Relaxed structures from a DFT study of the reaction Ru(acac)3* → Ru(acac)2* + acac* on Ru(0001) precovered with 5.0 H per nm²

They can include metastable forms and reference structures, such as a clean host or a free molecule. Learned potentials proposed many of the starting structures, and made any amorphous part.

A slab (H8Ru100), relaxed in rev-vdW-DF2 with the first 50 atoms held:
108
Lattice="13.5531 0 0 -6.7765 11.7373 0 0 0 27.5" pbc="T T F"
Ru 0 1.565 6
Ru 2.711 1.565 6
Ru 5.421 1.565 6
Ru 8.132 1.565 6
Ru 10.842 1.565 6
Ru -1.355 3.912 6
Ru 1.355 3.912 6
Ru 4.066 3.912 6
Ru 6.777 3.912 6
Ru 9.487 3.912 6
Ru -2.711 6.26 6
Ru 0 6.26 6
Ru 2.711 6.26 6
Ru 5.421 6.26 6
Ru 8.132 6.26 6
Ru -4.066 8.607 6
Ru -1.355 8.607 6
Ru 1.355 8.607 6
Ru 4.066 8.607 6
Ru 6.776 8.607 6
Ru -5.421 10.955 6
Ru -2.711 10.955 6
Ru 0 10.955 6
Ru 2.711 10.955 6
Ru 5.421 10.955 6
Ru 1.355 0.782 8.138
Ru 4.066 0.782 8.138
Ru 6.777 0.782 8.138
Ru 9.487 0.782 8.138
Ru 12.198 0.782 8.138
Ru 0 3.13 8.138
Ru 2.711 3.13 8.138
Ru 5.421 3.13 8.138
Ru 8.132 3.13 8.138
Ru 10.843 3.13 8.138
Ru -1.355 5.477 8.138
Ru 1.355 5.477 8.138
Ru 4.066 5.477 8.138
Ru 6.777 5.477 8.138
Ru 9.487 5.477 8.138
Ru -2.711 7.825 8.138
Ru 0 7.825 8.138
Ru 2.711 7.825 8.138
Ru 5.421 7.825 8.138
Ru 8.132 7.825 8.138
Ru -4.066 10.172 8.138
Ru -1.355 10.172 8.138
Ru 1.355 10.172 8.138
Ru 4.066 10.172 8.138
Ru 6.777 10.172 8.138
Ru 0 1.565 10.271
Ru 2.71 1.563 10.27
Ru 5.42 1.564 10.266
Ru 8.133 1.562 10.276
Ru 10.847 1.566 10.264
Ru -1.355 3.913 10.274
Ru 1.354 3.912 10.271
Ru 4.064 3.916 10.27
Ru 6.779 3.909 10.276
Ru 9.489 3.915 10.273
Ru -2.704 6.256 10.255
Ru 0 6.257 10.275
Ru 2.705 6.262 10.262
Ru 5.42 6.259 10.273
Ru 8.134 6.261 10.272
Ru -4.064 8.605 10.273
Ru -1.355 8.607 10.277
Ru 1.357 8.602 10.262
Ru 4.064 8.609 10.268
Ru 6.778 8.608 10.28
Ru -5.423 10.957 10.266
Ru -2.704 10.955 10.268
Ru 0.007 10.953 10.258
Ru 2.704 10.959 10.268
Ru 5.419 10.958 10.267
Ru 1.355 0.796 12.334
Ru 4.05 0.79 12.335
Ru 12.204 0.793 12.333
Ru 0.002 3.129 12.333
Ru 2.703 3.118 12.332
Ru 10.851 3.118 12.335
Ru -1.349 5.473 12.334
Ru 1.357 5.475 12.332
Ru 0.011 7.819 12.334
Ru 2.707 7.818 12.329
Ru 1.361 10.149 12.347
Ru 4.06 10.177 12.345
Ru 6.76 0.773 12.374
Ru 9.521 0.784 12.354
Ru 5.385 3.113 12.373
Ru 8.173 3.125 12.378
Ru 4.031 5.481 12.351
Ru 6.777 5.496 12.402
Ru 9.518 5.483 12.351
Ru -2.697 7.797 12.353
Ru 5.389 7.827 12.374
Ru 8.153 7.82 12.377
Ru -4.062 10.187 12.369
Ru -1.348 10.176 12.351
Ru 6.775 10.209 12.374
H 6.758 2.314 13.413
H 5.382 4.693 13.413
H 8.175 4.691 13.422
H 6.769 7.029 13.434
H -5.404 9.438 13.424
H -2.683 9.396 13.417
H 5.379 9.419 13.429
H 1.353 11.708 13.409
